Relaxed point defects in GaSi3C3N (Pm)

Each is one defect in a periodic cell, named by the atoms that it adds and removes. Nearby atoms may have rearranged, and its site needn't be the most stable one. Unless it was free, the lattice is the bulk crystal's, which may come from another functional.

One Si vacancy (C24Ga8N8Si23, charge -3, atomic moments summing to 0.5 μB), relaxed in r2SCAN:
63
Lattice="-5.0491 6.1846 -5.3647 -5.0491 -6.1846 -5.3647 -5.0952 6.1846 5.364" pbc="T T T"
C -8.271 -1.541 -8.038
Si -10.129 1.548 -8
C -8.368 1.547 -7.818
Si -7.638 0.049 -7.165
Si -7.637 3.045 -7.166
C -10.832 3.113 -7.225
Ga -10.105 -0.012 -5.376
Ga -10.106 3.107 -5.376
C -13.248 6.032 -5.442
C -8.099 -0.02 -5.307
C -8.099 3.115 -5.307
C -8.105 6.18 -5.346
Si -7.586 -1.562 -4.433
Si -7.595 1.548 -4.436
Si -12.664 4.67 -4.434
Si -7.586 4.657 -4.433
N -5.786 -4.637 -4.319
N -5.78 -1.551 -4.335
N -10.844 1.548 -4.35
N -5.779 1.547 -4.345
N -10.854 4.635 -4.337
N -5.78 4.646 -4.336
C -8.3 -1.567 -2.702
Si -5.119 -1.547 -2.673
C -3.222 -1.549 -2.673
Si -10.191 1.548 -2.679
C -8.296 1.548 -2.689
Si -5.126 1.548 -2.676
C -3.223 1.548 -2.677
Si -10.197 4.648 -2.676
Si -5.12 4.642 -2.673
C -8.3 4.662 -2.702
Si -10.194 7.732 -2.724
C -8.27 7.732 -2.641
C -5.763 0.002 -1.884
C -10.841 3.088 -1.881
C -5.763 3.093 -1.884
C -10.841 6.187 -1.868
C -5.783 6.166 -1.86
C -10.841 9.277 -1.868
Si -7.645 -0.006 -1.783
Si -2.567 -0.005 -1.782
Si -7.645 3.101 -1.783
Si -2.567 3.101 -1.782
Si -7.642 6.183 -1.773
Si -7.642 9.28 -1.772
C -8.199 3.247 -0.076
Ga -10.114 0.03 0.007
Ga -5.111 0.045 0.018
Ga -5.111 3.05 0.018
Ga -10.114 3.066 0.007
C -3.056 3.099 0.019
Ga -10.148 6.173 -0.009
C -8.14 6.197 0.049
Ga -10.149 9.291 -0.01
C -8.141 9.267 0.049
Si -2.553 1.547 0.941
Si -7.615 4.61 0.93
Si -7.607 7.732 0.937
N -5.59 1.547 1.014
N -5.805 4.646 1.028
Si -5.148 4.631 2.689
C -5.791 6.192 3.484

One interstitial N atom (C24Ga8N9Si24, charge +3), loosely relaxed in r2SCAN:
65
Lattice="-5.0491 6.1846 -5.3647 -5.0491 -6.1846 -5.3647 -5.0952 6.1846 5.364" pbc="T T T"
C -8.242 -1.543 -8.041
Si -10.144 1.544 -8.001
C -8.243 1.515 -7.95
C -10.773 3.092 -7.22
Si -7.576 -0.044 -7.101
Si -12.646 3.091 -7.124
Si -7.565 3.09 -7.099
Ga -5.516 -3.093 -5.356
Ga -10.089 0.014 -5.368
Ga -10.087 3.092 -5.356
Ga -15.162 6.192 -5.35
Ga -10.088 6.168 -5.369
C -8.095 -0.02 -5.317
C -8.076 3.092 -5.31
C -13.155 6.208 -5.313
C -8.094 6.203 -5.319
Si -7.539 1.515 -4.487
Si -7.539 4.669 -4.487
Si -7.598 -1.523 -4.377
Si -12.631 4.617 -4.429
N -5.764 -4.657 -4.307
N -5.764 -1.527 -4.308
N -10.829 1.544 -4.347
N -5.74 1.536 -4.342
N -10.829 4.639 -4.348
N -5.74 4.648 -4.342
Si -12.54 7.509 -4.207
C -8.271 1.49 -2.752
C -8.271 4.697 -2.754
Si -10.163 1.518 -2.704
Si -5.08 1.519 -2.681
C -3.193 1.542 -2.676
Si -10.163 4.666 -2.706
Si -5.08 4.665 -2.681
C -8.259 -1.544 -2.633
Si -5.095 -1.545 -2.638
C -3.194 -1.518 -2.586
Si -10.136 7.735 -2.616
C -8.258 7.727 -2.632
Si -7.556 3.094 -2.209
C -5.731 0.004 -1.855
C -10.797 3.092 -1.923
C -5.743 3.092 -1.883
C -10.799 6.174 -1.852
C -5.731 6.18 -1.855
Si -7.588 0.005 -1.772
Si -2.578 3.092 -1.804
Si -7.589 6.178 -1.77
C -10.8 9.275 -1.845
Si -2.525 0.042 -1.737
C -8.314 3.097 -0.561
Ga -5.065 3.091 0.006
Ga -10.114 6.176 0.013
Ga -10.109 9.276 0.015
C -8.112 9.275 0.04
C -3.022 3.091 0.055
C -8.106 6.157 0.053
N -8.025 3.086 0.616
Si -7.581 7.75 0.938
Si -2.549 1.521 0.988
N -5.757 1.536 1.063
N -5.756 4.644 1.063
Si -7.49 4.857 1.158
Si -5.087 4.632 2.75
C -5.748 6.194 3.514

One interstitial N atom (C24Ga8N9Si24, charge -1), loosely relaxed in r2SCAN:
65
Lattice="-5.0491 6.1846 -5.3647 -5.0491 -6.1846 -5.3647 -5.0952 6.1846 5.364" pbc="T T T"
N -8.993 1.606 -8.732
Si -10.511 1.57 -8.151
C -8.263 -1.496 -8.041
C -7.826 1.569 -7.889
C -10.887 3.12 -7.22
Si -7.514 -0.021 -7.083
Si -7.506 3.157 -7.081
Ga -5.044 -6.126 -5.358
Ga -5.037 -3.107 -5.352
Ga -10.117 0.032 -5.385
Ga -10.119 3.106 -5.387
C -8.176 6.176 -5.361
C -8.102 0.003 -5.299
Ga -5.034 0.002 -5.338
C -8.103 3.133 -5.3
Ga -5.034 3.134 -5.334
N -6.015 -4.619 -4.464
Si -7.594 -1.545 -4.423
Si -7.586 1.568 -4.427
N -5.776 1.567 -4.351
Si -12.656 4.673 -4.436
Si -7.595 4.681 -4.424
N -5.778 -1.553 -4.342
N -10.842 1.569 -4.346
N -10.85 4.654 -4.341
N -5.779 4.689 -4.343
Si -5.118 -1.563 -2.68
C -3.212 -1.554 -2.674
C -8.295 -1.52 -2.685
Si -10.191 1.57 -2.676
C -8.289 1.569 -2.681
Si -5.112 1.568 -2.687
C -3.218 1.569 -2.678
Si -10.176 4.642 -2.676
C -8.295 4.66 -2.687
Si -5.119 4.694 -2.681
Si -10.238 7.754 -2.691
C -8.33 7.753 -2.683
C -5.756 0.013 -1.909
C -10.841 3.11 -1.876
C -5.754 3.123 -1.91
C -5.829 6.201 -1.858
Si -7.624 0.015 -1.805
Si -2.572 0.013 -1.79
Si -7.621 3.125 -1.808
Si -2.572 3.125 -1.788
C -10.759 6.166 -1.836
Si -7.692 6.194 -1.767
C -10.753 9.342 -1.834
Si -7.695 9.313 -1.765
C -8.112 0.002 -0.009
Ga -5.11 0.007 -0.032
C -8.105 3.137 -0.018
Ga -5.109 3.132 -0.03
C -3.126 3.144 0.005
C -8.14 6.211 0.06
C -8.142 9.295 0.061
Si -7.643 1.571 0.947
Si -2.692 1.568 0.868
Si -7.606 4.647 0.928
Si -7.605 7.754 0.941
N -5.758 1.569 0.964
N -5.801 4.67 1.025
Si -5.126 4.682 2.689
C -5.792 6.214 3.487

One interstitial N atom (C24Ga8N9Si24, charge -3), loosely relaxed in r2SCAN:
65
Lattice="-5.0491 6.1846 -5.3647 -5.0491 -6.1846 -5.3647 -5.0952 6.1846 5.364" pbc="T T T"
C -8.237 -1.56 -8.057
Si -10.152 1.571 -8.07
C -8.251 1.551 -8.077
C -10.822 3.117 -7.284
Si -7.637 -0.005 -7.154
Si -7.601 3.09 -7.116
C -8.286 0.034 -5.422
Ga -10.096 3.09 -5.413
Ga -15.137 6.158 -5.378
Ga -5.089 -0.147 -5.267
C -8.093 3.06 -5.305
C -13.136 6.124 -5.348
Ga -10.054 6.182 -5.322
C -8.062 6.191 -5.283
N -5.753 -4.666 -4.365
N -4.496 -1.848 -4.431
Si -7.822 -1.468 -4.399
Si -7.547 1.459 -4.44
N -10.835 1.559 -4.35
Si -12.619 4.611 -4.44
Si -7.56 4.62 -4.427
N -5.749 4.637 -4.356
N -5.743 1.622 -4.331
N -10.811 4.618 -4.328
N -6.418 -0.791 -3.899
Si -5.135 -1.49 -2.832
Si -10.153 1.523 -2.705
C -8.262 1.501 -2.713
Si -5.082 1.541 -2.667
C -3.184 1.537 -2.667
Si -10.169 4.612 -2.655
C -8.266 4.607 -2.667
Si -5.084 4.646 -2.701
C -8.28 7.715 -2.668
C -8.438 -1.604 -2.606
Si -10.172 7.697 -2.616
C -3.11 -1.532 -2.51
Si -7.56 -0.059 -1.867
C -10.813 3.054 -1.895
C -5.687 3.113 -1.903
C -5.761 6.186 -1.932
C -5.68 0.044 -1.757
Si -7.547 3.023 -1.841
Si -2.542 3.083 -1.772
C -10.839 6.141 -1.829
Si -7.62 6.177 -1.78
C -10.84 9.225 -1.83
Si -7.646 9.271 -1.789
Si -2.524 -0.005 -1.739
Ga -9.955 2.899 -0.12
C -7.911 2.9 -0.091
Ga -5.115 3.086 0.017
C -3.059 3.095 0.043
C -8.066 6.225 0.007
Ga -5.198 6.171 -0.029
Ga -10.113 9.263 0.008
C -8.108 9.264 0.042
Si -7.529 1.473 0.903
Si -2.511 1.559 0.948
Si -7.826 4.552 0.944
Si -7.59 7.714 0.929
N -5.841 4.614 1.035
N -5.737 1.508 1.089
Si -5.226 4.607 2.714
C -5.761 6.202 3.507

One interstitial N atom (C24Ga8N9Si24, charge -2, atomic moments summing to 0.7 μB), loosely relaxed in r2SCAN:
65
Lattice="-5.0491 6.1846 -5.3647 -5.0491 -6.1846 -5.3647 -5.0952 6.1846 5.364" pbc="T T T"
Si -10.151 1.559 -8.061
C -8.249 1.552 -8.06
C -8.241 -1.556 -8.047
C -10.814 3.102 -7.272
Si -7.627 -0.004 -7.146
Si -7.597 3.098 -7.121
C -8.244 0.034 -5.391
Ga -10.106 3.091 -5.403
Ga -15.156 6.143 -5.369
Ga -5.052 -0.086 -5.315
C -8.102 3.08 -5.311
C -13.153 6.138 -5.324
Ga -10.071 6.184 -5.334
C -8.077 6.193 -5.289
N -4.545 -1.926 -4.463
N -5.764 -4.686 -4.354
Si -7.776 -1.485 -4.414
N -10.836 1.549 -4.358
Si -7.565 1.508 -4.446
Si -12.625 4.615 -4.43
Si -7.567 4.631 -4.424
N -5.759 1.606 -4.337
N -10.817 4.623 -4.328
N -5.759 4.63 -4.347
N -6.268 -0.93 -3.994
Si -5.097 -1.533 -2.783
Si -10.158 1.522 -2.714
C -8.259 1.51 -2.702
Si -5.094 1.533 -2.669
C -3.193 1.537 -2.669
Si -10.171 4.615 -2.658
C -8.269 4.618 -2.664
Si -5.088 4.641 -2.692
C -8.278 7.724 -2.665
C -8.392 -1.57 -2.629
Si -10.17 7.708 -2.628
C -3.129 -1.521 -2.533
C -10.821 3.051 -1.91
C -5.697 3.104 -1.895
C -5.757 6.18 -1.914
Si -7.588 -0.034 -1.796
C -5.706 0.026 -1.778
Si -7.558 3.044 -1.827
Si -2.55 3.081 -1.775
C -10.833 6.151 -1.84
Si -7.619 6.184 -1.777
C -10.831 9.243 -1.838
Si -7.637 9.28 -1.788
Si -2.526 0.004 -1.74
Ga -9.99 2.835 -0.15
C -7.941 2.926 -0.062
Ga -5.112 3.089 0.017
C -3.061 3.093 0.042
C -8.088 6.23 0.015
Ga -5.168 6.167 -0.023
Ga -10.12 9.266 0.011
C -8.113 9.272 0.04
Si -7.538 1.485 0.927
Si -2.519 1.555 0.95
Si -7.811 4.584 0.943
Si -7.59 7.726 0.931
N -5.847 4.623 1.033
N -5.744 1.516 1.081
Si -5.204 4.62 2.703
C -5.76 6.201 3.506

One interstitial C atom (C25Ga8N8Si24, charge +2), loosely relaxed in r2SCAN:
65
Lattice="-5.0491 6.1846 -5.3647 -5.0491 -6.1846 -5.3647 -5.0952 6.1846 5.364" pbc="T T T"
Si -10.167 1.55 -8.018
C -8.269 1.584 -7.952
C -8.269 -1.591 -7.949
C -10.808 3.098 -7.235
Si -7.595 -0.003 -7.114
Si -7.603 3.137 -7.112
Ga -10.113 -0.002 -5.367
Ga -10.106 3.073 -5.382
C -8.103 -0.001 -5.321
C -8.113 3.115 -5.331
C -8.11 6.183 -5.327
C -13.012 6.176 -4.749
Si -7.571 -1.577 -4.486
Si -7.571 1.577 -4.489
N -5.77 -1.557 -4.356
N -10.855 1.547 -4.362
N -5.769 1.556 -4.357
Si -7.612 4.627 -4.4
N -5.783 -4.633 -4.326
N -10.809 4.61 -4.313
N -5.782 4.633 -4.327
Si -12.562 4.432 -4.227
C -8.301 -1.597 -2.759
C -8.301 1.601 -2.766
Si -5.112 -1.563 -2.693
C -3.225 -1.549 -2.689
C -3.225 1.546 -2.687
Si -10.198 1.561 -2.712
Si -5.112 1.562 -2.693
Si -5.118 4.633 -2.653
Si -10.155 4.637 -2.634
C -8.276 4.638 -2.647
Si -10.156 7.729 -2.634
C -8.277 7.73 -2.647
Si -7.607 0.003 -2.156
C -5.776 -0.001 -1.9
C -10.823 3.081 -1.862
C -5.759 3.085 -1.87
C -10.825 6.183 -1.866
C -5.746 6.183 -1.867
C -10.823 9.286 -1.862
Si -2.605 -0.001 -1.815
Si -7.618 3.084 -1.782
Si -7.619 6.184 -1.769
Si -7.618 9.284 -1.78
Si -2.554 3.044 -1.744
C -8.425 0.012 -0.552
Ga -5.096 -0.002 -0.007
Ga -0.349 0 -0.03
Ga -10.136 3.081 0.004
C -8.127 3.078 0.044
Ga -5.058 3.108 -0.017
C -3.064 3.068 0.038
Ga -10.141 6.184 0.001
C -8.14 6.182 0.03
Ga -10.136 9.287 0.004
C -8.127 9.287 0.046
Si -7.61 4.656 0.925
Si -7.61 7.708 0.926
Si -2.563 1.555 0.966
N -5.805 4.635 1.003
N -5.761 1.57 1.052
Si -7.514 1.745 1.133
Si -5.149 4.622 2.654
C -5.818 6.183 3.424

One interstitial C atom (C25Ga8N8Si24, charge +4), loosely relaxed in r2SCAN:
65
Lattice="-5.0491 6.1846 -5.3647 -5.0491 -6.1846 -5.3647 -5.0952 6.1846 5.364" pbc="T T T"
C -8.319 1.789 -8.204
C -8.269 -1.535 -8.049
Si -10.272 1.556 -8.046
C -10.832 3.09 -7.221
Si -7.544 -0.12 -7.078
Si -7.504 3.089 -6.968
Ga -5.211 -3.094 -5.373
Ga -10.098 0.041 -5.382
Ga -5.052 0.014 -5.354
Ga -10.13 3.091 -5.361
C -13.189 6.128 -5.363
Ga -10.099 6.14 -5.382
Ga -5.052 6.166 -5.354
C -8.112 0.026 -5.335
C -8.119 3.09 -5.266
Ga -5.018 3.09 -5.332
C -8.112 6.156 -5.334
N -5.797 -4.65 -4.356
Si -7.61 -1.549 -4.437
N -5.797 -1.538 -4.357
Si -7.561 1.543 -4.404
Si -12.641 4.609 -4.441
Si -7.561 4.638 -4.405
N -10.839 1.548 -4.343
N -5.766 1.546 -4.329
N -10.839 4.633 -4.343
N -5.766 4.635 -4.329
C -3.27 -1.795 -2.841
Si -5.224 -1.561 -2.681
C -8.292 -1.547 -2.687
Si -10.183 1.544 -2.691
Si -5.118 1.532 -2.668
C -3.22 1.531 -2.684
Si -10.183 4.637 -2.69
Si -5.118 4.649 -2.668
Si -10.17 7.726 -2.67
C -8.292 7.727 -2.687
C -8.291 1.535 -2.648
C -8.29 4.645 -2.648
C -5.748 -0.009 -1.869
C -10.82 3.09 -1.887
Si -7.606 3.09 -1.892
C -10.827 6.189 -1.874
C -5.748 6.19 -1.868
C -10.8 9.274 -1.851
Si -7.628 -0.028 -1.799
C -5.771 3.091 -1.847
Si -2.562 3.09 -1.782
Si -7.627 6.209 -1.798
Si -7.655 9.274 -1.779
Si -2.496 0.117 -1.713
Ga -5.052 3.09 -0.003
C -3.062 3.091 0.021
C -8.139 6.237 0.002
C -8.129 9.274 0.034
C -8.159 3.09 0.307
Si -7.487 1.37 0.857
Si -2.561 1.545 0.927
Si -7.486 4.811 0.857
Si -7.591 7.755 0.924
N -5.759 1.523 1.012
N -5.759 4.658 1.012
C -8.393 3.091 1.756
Si -5.122 4.638 2.694
C -5.779 6.176 3.491

One interstitial C atom (C25Ga8N8Si24, charge -2), loosely relaxed in r2SCAN:
65
Lattice="-5.0491 6.1846 -5.3647 -5.0491 -6.1846 -5.3647 -5.0952 6.1846 5.364" pbc="T T T"
C -8.408 2.055 -8.596
C -8.249 -1.543 -8.044
Si -10.1 1.618 -8.025
C -8.394 1.388 -7.232
C -10.844 3.139 -7.225
Si -7.655 3.073 -7.162
Si -7.568 -0.115 -6.977
Ga -10.078 0.027 -5.432
Ga -10.076 3.102 -5.401
C -8.088 3.189 -5.277
C -8.083 -0.086 -5.183
Si -7.586 1.565 -4.47
N -5.832 -4.634 -4.366
Si -7.566 -1.597 -4.367
N -10.833 1.562 -4.371
N -5.768 1.559 -4.372
Si -12.647 4.671 -4.438
N -10.848 4.66 -4.354
Si -7.573 4.709 -4.437
N -5.754 4.678 -4.368
N -5.749 -1.566 -4.344
C -8.307 -1.572 -2.654
Si -5.088 -1.542 -2.681
C -3.208 -1.462 -2.665
Si -10.173 1.559 -2.704
C -8.278 1.569 -2.707
Si -5.105 1.566 -2.709
C -3.206 1.579 -2.692
Si -10.177 4.641 -2.698
C -8.29 4.698 -2.718
Si -5.102 4.677 -2.7
Si -10.229 7.733 -2.702
C -8.315 7.749 -2.685
C -5.759 0.021 -1.914
C -10.821 3.096 -1.888
C -5.742 3.117 -1.925
Si -7.619 3.155 -1.887
C -10.816 6.164 -1.873
C -5.789 6.193 -1.914
C -10.865 9.273 -1.898
Si -7.633 0 -1.834
Si -2.557 0.045 -1.798
Si -2.548 3.099 -1.801
Si -7.64 6.202 -1.798
Si -7.646 9.287 -1.763
C -8.099 3.189 -0.142
Ga -10.131 0.05 -0.012
C -8.113 0.006 -0.03
Ga -5.067 0 -0.043
C -3.069 0.035 0.007
Ga -10.103 3.066 0.008
Ga -5.063 3.128 -0.04
C -3.061 3.1 0.019
Ga -10.127 6.182 -0.003
C -8.125 6.216 0.029
Ga -10.164 9.297 -0.033
C -8.148 9.298 0.044
Si -7.567 1.629 0.716
Si -2.553 1.556 0.918
Si -7.607 4.643 0.923
Si -7.599 7.756 0.923
N -5.772 1.556 0.956
N -5.8 4.645 1.006
Si -5.159 4.638 2.671
C -5.773 6.204 3.473

One interstitial C atom (C25Ga8N8Si24, charge -4), loosely relaxed in r2SCAN:
65
Lattice="-5.0491 6.1846 -5.3647 -5.0491 -6.1846 -5.3647 -5.0952 6.1846 5.364" pbc="T T T"
C -8.295 -1.544 -8.012
Si -10.157 1.581 -8.012
C -8.28 1.584 -8.018
C -10.852 3.069 -7.198
Si -7.629 0.025 -7.125
Si -7.72 3.229 -7.081
C -8.727 4.635 -6.308
Ga -10.112 0.027 -5.387
Ga -9.989 3.127 -5.368
Ga -9.99 6.149 -5.369
C -8.114 -0.063 -5.317
Ga -5.124 3.08 -5.347
C -13.225 6.18 -5.279
Ga -5.123 6.198 -5.346
C -7.99 2.806 -5.164
Si -7.755 4.639 -4.631
Si -7.567 -1.545 -4.397
Si -12.685 4.639 -4.39
N -5.831 4.64 -4.368
N -5.726 -4.553 -4.307
N -5.78 -1.546 -4.294
Si -7.535 1.372 -4.336
N -10.881 1.515 -4.315
N -5.725 1.462 -4.306
N -10.905 4.64 -4.298
C -3.138 -1.539 -3.092
Si -10.236 1.507 -2.657
C -3.23 1.513 -2.653
Si -10.217 4.64 -2.675
C -8.334 4.641 -2.747
Si -5.158 4.639 -2.718
Si -10.237 7.771 -2.658
C -8.309 -1.544 -2.646
C -8.328 1.463 -2.638
Si -5.106 1.513 -2.648
C -8.329 7.816 -2.64
Si -4.922 -1.544 -2.504
C -10.848 3.084 -1.854
Si -7.661 3.065 -1.886
C -5.774 3.086 -1.906
C -10.848 6.194 -1.852
Si -7.662 6.216 -1.887
C -5.775 6.191 -1.907
C -10.888 9.308 -1.852
C -5.803 0.025 -1.835
Si -2.58 3.071 -1.76
Si -2.671 -0.135 -1.719
Si -7.649 -0.015 -1.722
Si -7.65 9.295 -1.723
C -8.109 3.061 -0.094
C -8.109 6.22 -0.096
Ga -10.113 3.147 0.021
Ga -5.063 3.066 -0.021
C -3.066 3.158 0.047
Ga -10.113 6.131 0.022
C -8.176 9.283 0.084
C -2.945 0.288 0.197
Si -7.542 4.641 0.704
Si -7.624 1.573 0.942
Si -7.625 7.707 0.943
N -5.832 1.577 1.05
Si -2.489 1.721 1.027
N -5.751 4.639 0.952
Si -5.185 4.64 2.683
C -5.838 6.155 3.514

One interstitial C atom (C25Ga8N8Si24, charge +1, atomic moments summing to 0.6 μB), loosely relaxed in r2SCAN:
65
Lattice="-5.0491 6.1846 -5.3647 -5.0491 -6.1846 -5.3647 -5.0952 6.1846 5.364" pbc="T T T"
C -8.263 -1.59 -7.954
Si -10.167 1.552 -8.012
C -8.273 1.595 -7.923
C -10.813 3.099 -7.229
Si -7.599 -0.003 -7.12
Si -7.605 3.138 -7.105
Ga -10.107 -0.007 -5.365
Ga -10.093 3.072 -5.38
Ga -10.157 6.177 -5.365
C -8.097 -0.004 -5.327
C -8.1 3.131 -5.329
C -8.117 6.185 -5.331
C -12.966 6.17 -4.761
Si -7.575 -1.583 -4.49
Si -7.568 1.58 -4.496
N -5.771 -1.56 -4.356
N -10.853 1.544 -4.367
N -5.765 1.556 -4.359
Si -7.603 4.637 -4.397
N -5.793 -4.631 -4.315
Si -12.544 4.478 -4.253
N -10.774 4.588 -4.304
N -5.777 4.646 -4.33
C -8.301 -1.605 -2.779
C -8.295 1.595 -2.794
Si -5.122 -1.561 -2.688
C -3.233 -1.55 -2.687
C -3.23 1.547 -2.69
Si -10.189 1.552 -2.715
Si -5.121 1.552 -2.689
Si -5.111 4.631 -2.658
Si -10.149 4.625 -2.631
C -8.271 4.634 -2.64
Si -10.16 7.73 -2.634
C -8.28 7.727 -2.644
Si -7.656 -0.01 -2.107
C -5.798 -0.006 -1.894
C -10.82 3.069 -1.856
C -5.76 3.08 -1.871
C -10.823 6.177 -1.868
C -5.743 6.181 -1.863
C -10.823 9.287 -1.859
Si -2.609 -0.003 -1.821
Si -7.623 3.067 -1.78
Si -7.616 6.18 -1.77
Si -7.625 9.289 -1.782
Si -2.556 3.047 -1.749
C -8.511 0.146 -0.552
Ga -0.305 0.023 -0.049
Ga -10.124 3.067 0.008
Ga -5.06 3.096 -0.015
C -3.062 3.056 0.03
Ga -10.14 6.182 0.001
C -8.137 6.181 0.029
Ga -10.125 9.3 0.005
C -8.118 9.293 0.046
C -8.119 3.069 0.057
Si -7.611 4.649 0.928
Si -7.609 7.714 0.923
Si -2.564 1.55 0.966
N -5.806 4.63 0.999
N -5.758 1.572 1.059
Si -7.538 1.691 1.141
Si -5.146 4.62 2.652
C -5.837 6.176 3.408

One interstitial C atom (C25Ga8N8Si24, charge +3, atomic moments summing to 0.6 μB), relaxed in r2SCAN:
65
Lattice="-5.0491 6.1846 -5.3647 -5.0491 -6.1846 -5.3647 -5.0952 6.1846 5.364" pbc="T T T"
C -8.321 1.731 -8.167
C -8.27 -1.529 -8.048
Si -10.245 1.554 -8.05
C -10.828 3.09 -7.224
Si -7.557 -0.06 -7.112
Si -7.509 3.09 -6.991
Ga -5.16 -3.095 -5.384
Ga -10.098 0.038 -5.385
Ga -5.052 0.009 -5.357
Ga -10.131 3.09 -5.364
C -13.185 6.142 -5.355
Ga -10.098 6.143 -5.386
Ga -5.052 6.172 -5.356
C -8.108 0.03 -5.339
C -8.117 3.091 -5.277
C -8.108 6.151 -5.339
N -5.792 -4.648 -4.358
Si -7.598 -1.544 -4.444
N -5.791 -1.54 -4.36
Si -7.565 1.548 -4.4
Si -12.643 4.617 -4.437
Si -7.564 4.634 -4.4
N -10.839 1.545 -4.343
N -5.766 1.548 -4.332
N -10.839 4.636 -4.343
N -5.766 4.633 -4.331
C -3.379 -3.094 -3.585
C -3.273 -1.735 -2.803
Si -5.196 -1.558 -2.686
C -8.287 -1.547 -2.69
Si -10.187 1.546 -2.684
Si -5.12 1.532 -2.668
C -3.22 1.525 -2.683
Si -10.187 4.635 -2.684
Si -5.12 4.648 -2.667
Si -10.166 7.723 -2.671
C -8.287 7.727 -2.69
C -8.292 1.542 -2.642
C -8.292 4.638 -2.642
C -5.757 -0.007 -1.87
C -10.833 3.091 -1.892
C -10.822 6.189 -1.873
C -5.756 6.188 -1.869
C -10.801 9.275 -1.858
Si -7.629 -0.023 -1.796
Si -7.615 3.09 -1.831
C -5.766 3.09 -1.847
Si -2.561 3.09 -1.783
Si -7.629 6.203 -1.797
Si -7.646 9.275 -1.781
Si -2.508 0.056 -1.747
Ga -5.046 3.09 -0.005
C -3.058 3.09 0.024
C -8.136 6.223 0.009
Ga -10.116 9.275 0.028
C -8.128 9.275 0.035
C -8.173 3.09 0.254
Si -7.493 1.403 0.864
Si -2.549 1.54 0.92
Si -7.493 4.777 0.864
Si -7.594 7.748 0.928
N -5.76 1.528 1.015
N -5.76 4.652 1.015
Si -5.117 4.642 2.693
C -5.773 6.176 3.492

One interstitial C atom (C25Ga8N8Si24, charge -1, atomic moments summing to 0.5 μB), loosely relaxed in r2SCAN:
65
Lattice="-5.0491 6.1846 -5.3647 -5.0491 -6.1846 -5.3647 -5.0952 6.1846 5.364" pbc="T T T"
C -8.433 1.981 -8.602
C -8.249 -1.526 -8.035
Si -10.157 1.628 -8.027
C -8.412 1.401 -7.289
C -10.849 3.147 -7.221
Si -7.629 3.123 -7.107
Si -7.549 -0.11 -6.968
Ga -10.085 0.028 -5.424
Ga -10.095 3.105 -5.392
C -8.095 3.159 -5.272
C -8.083 -0.079 -5.192
N -5.835 -4.631 -4.369
Si -7.566 -1.596 -4.371
N -10.832 1.563 -4.369
Si -7.581 1.551 -4.44
N -5.768 1.558 -4.367
Si -12.647 4.678 -4.433
N -10.848 4.665 -4.352
Si -7.569 4.7 -4.437
N -5.754 4.674 -4.37
N -5.75 -1.563 -4.347
C -8.305 -1.567 -2.655
Si -5.101 -1.54 -2.685
C -3.209 -1.505 -2.682
Si -10.176 1.56 -2.701
C -8.281 1.568 -2.698
Si -5.103 1.567 -2.705
C -3.205 1.568 -2.693
Si -10.176 4.643 -2.697
C -8.29 4.692 -2.722
Si -5.103 4.679 -2.699
Si -10.217 7.736 -2.702
C -8.313 7.75 -2.688
C -5.757 0.021 -1.911
C -10.822 3.099 -1.89
C -5.74 3.119 -1.924
Si -7.615 3.154 -1.886
C -10.81 6.173 -1.871
C -5.788 6.197 -1.912
C -10.861 9.276 -1.895
Si -7.633 0.002 -1.829
Si -2.554 0.031 -1.804
Si -2.549 3.099 -1.799
Si -7.643 6.204 -1.802
Si -7.652 9.291 -1.763
C -8.097 3.189 -0.136
Ga -10.137 0.048 -0.015
C -8.119 0.015 -0.024
Ga -5.062 -0.004 -0.045
C -3.067 0.022 0.001
Ga -10.108 3.072 -0.001
Ga -5.054 3.134 -0.045
C -3.06 3.101 0.018
Ga -10.123 6.185 0.001
C -8.125 6.216 0.026
Ga -10.153 9.294 -0.022
C -8.145 9.303 0.048
Si -7.538 1.632 0.692
Si -2.557 1.554 0.911
Si -7.598 4.654 0.902
Si -7.597 7.756 0.922
N -5.762 1.561 0.957
N -5.795 4.649 1.005
Si -5.15 4.644 2.669
C -5.775 6.2 3.471

One interstitial C atom (C25Ga8N8Si24, charge -3, atomic moments summing to 0.6 μB), loosely relaxed in r2SCAN:
65
Lattice="-5.0491 6.1846 -5.3647 -5.0491 -6.1846 -5.3647 -5.0952 6.1846 5.364" pbc="T T T"
C -8.295 -1.544 -8.026
Si -10.157 1.573 -8.019
C -8.276 1.575 -8.029
C -10.842 3.07 -7.201
Si -7.627 0.016 -7.133
Si -7.686 3.206 -7.103
C -8.686 4.612 -6.155
Ga -10.112 0.017 -5.383
Ga -10.044 3.099 -5.35
Ga -10.032 6.17 -5.353
C -8.114 -0.068 -5.326
Ga -5.116 3.082 -5.349
C -13.22 6.182 -5.294
Ga -5.112 6.198 -5.348
C -8.034 2.806 -5.215
Si -7.723 4.646 -4.585
Si -7.563 -1.544 -4.404
Si -7.549 1.382 -4.365
Si -12.685 4.64 -4.403
N -5.835 4.641 -4.368
N -5.739 -4.565 -4.313
N -5.773 -1.544 -4.292
N -10.88 1.518 -4.317
N -5.742 1.477 -4.312
N -10.902 4.638 -4.304
C -3.153 -1.54 -3.016
C -8.303 -1.545 -2.656
Si -10.225 1.515 -2.659
C -8.316 1.479 -2.65
Si -5.107 1.52 -2.654
C -3.226 1.521 -2.663
Si -10.214 4.639 -2.677
C -8.327 4.641 -2.736
Si -5.155 4.639 -2.713
Si -10.227 7.763 -2.662
C -8.318 7.801 -2.654
Si -4.963 -1.549 -2.518
C -10.845 3.086 -1.857
Si -7.656 3.067 -1.867
C -5.772 3.088 -1.899
C -10.845 6.192 -1.857
Si -7.657 6.215 -1.869
C -5.773 6.19 -1.9
C -10.874 9.304 -1.857
C -5.786 0.018 -1.837
Si -2.578 3.08 -1.768
Si -2.633 -0.111 -1.73
Si -7.643 -0.017 -1.736
Si -7.647 9.295 -1.737
C -8.117 3.066 -0.069
C -8.118 6.217 -0.073
Ga -10.123 3.141 0.017
Ga -5.064 3.076 -0.018
C -3.067 3.167 0.038
Ga -10.123 6.14 0.017
C -2.981 0.294 0.146
C -8.173 9.282 0.07
Si -7.561 4.644 0.74
Si -7.625 1.566 0.937
Si -7.626 7.714 0.939
N -5.829 1.572 1.045
Si -2.498 1.719 0.997
N -5.766 4.64 0.969
Si -5.17 4.64 2.684
C -5.822 6.159 3.511
